Relaxed surfaces of Ti3V3Ge5 (C2/m)

Miller indices refer to the conventional cell with roughly a = 18.2 Å, b = 5.1 Å, c = 7.8 Å, beta = 115.1°. A slab's termination, or an adsorbate's site, needn't be the most stable one. Unless it was free, the lattice is the bulk crystal's, which may come from another functional.

A (100) slab with O added as an adsorbate (20 Ge, 1 O, 12 Ti and 12 V atoms), relaxed in RPBE with the first 26 atoms held:
45
Lattice="7.8704 0 0 0.0017 10.2438 0 0 0 23.0683" pbc="T T F"
Ge 0.254 1.391 6.414
Ge 0.248 8.851 6.411
Ge 2.848 5.101 7.043
Ge 3.113 10.219 6.989
Ti 5.936 0.01 7.069
Ge 4.865 2.55 7.072
Ti 5.442 5.14 7.14
Ge 4.82 7.724 7.066
V 2.278 2.57 7.275
V 2.239 7.628 7.282
Ti 6.941 7.706 8.637
Ti 6.964 2.546 8.667
Ti 0.915 5.119 8.691
Ti 0.984 10.24 8.701
V 3.954 1.287 9.226
V 3.918 6.393 9.245
V 3.932 8.963 9.238
V 3.946 3.842 9.255
Ge 6.326 0.001 9.628
Ge 1.578 2.571 9.629
Ge 6.308 5.127 9.581
Ge 1.543 7.665 9.635
Ge 2.411 0.016 10.933
Ge 2.376 5.11 10.94
Ge 5.498 7.68 10.941
Ge 5.516 2.554 10.987
V 0.036 1.291 11.292
V 7.86 3.842 11.265
V 0.023 8.976 11.323
V 0.005 6.377 11.413
Ti 4.877 5.068 11.898
Ti 3.011 7.714 11.866
Ti 2.994 2.537 12.031
Ti 4.93 10.239 12.087
V 1.547 5.286 13.29
V 2.116 0.173 13.352
O 3.965 1.405 13.413
Ti 5.729 2.377 13.453
Ge 0.726 2.608 13.508
Ti 6.052 7.58 13.472
Ge 7.287 0.065 13.583
Ge 6.899 4.896 13.564
Ge 0.941 7.885 13.584
Ge 3.745 6.217 14.104
Ge 3.866 8.833 14.299

A (100) slab with CO added as an adsorbate (1 C, 20 Ge, 1 O, 12 Ti and 12 V atoms), relaxed in RPBE with the first 26 atoms held:
46
Lattice="7.8704 0 0 0.0017 10.2438 0 0 0 23.0683" pbc="T T F"
Ge 0.254 1.391 6.414
Ge 0.248 8.851 6.411
Ge 2.848 5.101 7.043
Ge 3.113 10.219 6.989
Ti 5.936 0.01 7.069
Ge 4.865 2.55 7.072
Ti 5.442 5.14 7.14
Ge 4.82 7.724 7.066
V 2.278 2.57 7.275
V 2.239 7.628 7.282
Ti 6.941 7.706 8.637
Ti 6.964 2.546 8.667
Ti 0.915 5.119 8.691
Ti 0.984 10.24 8.701
V 3.954 1.287 9.226
V 3.918 6.393 9.245
V 3.932 8.963 9.238
V 3.946 3.842 9.255
Ge 6.326 0.001 9.628
Ge 1.578 2.571 9.629
Ge 6.308 5.127 9.581
Ge 1.543 7.665 9.635
Ge 2.411 0.016 10.933
Ge 2.376 5.11 10.94
Ge 5.498 7.68 10.941
Ge 5.516 2.554 10.987
V 0.02 1.287 11.307
V 7.866 3.846 11.251
V 0.027 8.963 11.313
V 0.002 6.374 11.376
Ti 4.895 5.085 11.87
Ti 3.008 7.712 11.88
Ti 2.957 2.562 12.01
Ti 4.942 10.243 12.05
V 1.604 5.288 13.302
V 2.072 0.168 13.353
Ti 5.768 2.351 13.534
Ge 0.728 2.621 13.493
Ge 6.94 4.951 13.508
Ti 6.004 7.603 13.486
Ge 0.904 7.82 13.537
C 3.885 1.17 13.624
Ge 7.255 10.229 13.56
Ge 3.792 6.178 14.111
Ge 3.862 8.926 14.303
O 4.314 1.886 14.686

A (100) slab (20 Ge, 12 Ti and 12 V atoms), relaxed in RPBE with the first 26 atoms held:
44
Lattice="7.8704 0 0 0.0017 10.2438 0 0 0 23.0683" pbc="T T F"
Ge 0.254 1.391 6.414
Ge 0.248 8.851 6.411
Ge 2.848 5.101 7.043
Ge 3.113 10.219 6.989
Ti 5.936 0.01 7.069
Ge 4.865 2.55 7.072
Ti 5.442 5.14 7.14
Ge 4.82 7.724 7.066
V 2.278 2.57 7.275
V 2.239 7.628 7.282
Ti 6.941 7.706 8.637
Ti 6.964 2.546 8.667
Ti 0.915 5.119 8.691
Ti 0.984 10.24 8.701
V 3.954 1.287 9.226
V 3.918 6.393 9.245
V 3.932 8.963 9.238
V 3.946 3.842 9.255
Ge 6.326 0.001 9.628
Ge 1.578 2.571 9.629
Ge 6.308 5.127 9.581
Ge 1.543 7.665 9.635
Ge 2.411 0.016 10.933
Ge 2.376 5.11 10.94
Ge 5.498 7.68 10.941
Ge 5.516 2.554 10.987
V 0.036 1.289 11.322
V 0.008 3.838 11.314
V 7.869 6.396 11.341
V 0.024 8.962 11.331
Ti 3.039 2.562 11.877
Ti 4.862 5.133 11.901
Ti 2.97 7.683 11.866
Ti 4.885 10.221 11.933
V 1.717 0.052 13.287
V 1.681 5.104 13.295
Ti 6.381 2.546 13.427
Ge 1.104 2.576 13.526
Ge 6.964 5.136 13.495
Ti 5.891 7.673 13.498
Ge 7.008 10.203 13.501
Ge 0.843 7.7 13.576
Ge 3.702 6.288 14.153
Ge 3.707 9.071 14.157
